Relaxed structures from a DFT study of the gas-phase ligand exchange TiCl4 + Zn(C2H5)2 → Ti(C2H5)Cl3 + Zn(C2H5)Cl

They can include metastable forms and fragments. Learned potentials proposed many of the starting structures.

The products' complex (4 C, 4 Cl, 10 H, 1 Ti and 1 Zn atoms, singlet), relaxed in ωB97X-D3(BJ):
20
pbc="F F F"
Ti 1.253 -1.448 -0.862
Cl -0.466 -1.231 0.859
Cl 0.519 -2.046 -2.823
Cl 0.682 0.948 -1.26
Cl 1.884 -3.371 0.018
Zn -1.265 0.748 -0.061
C 3.157 -0.794 -1.075
H 3.238 0.012 -1.814
H 3.823 -1.63 -1.317
C 3.173 -0.352 0.376
H 3.883 -0.927 0.986
H 3.348 0.727 0.49
H 2.187 -0.513 0.896
C -2.94 1.718 0.215
H -2.692 2.736 0.562
H -3.422 1.849 -0.769
C -3.898 1.032 1.197
H -4.183 0.023 0.856
H -4.832 1.605 1.329
H -3.447 0.914 2.196
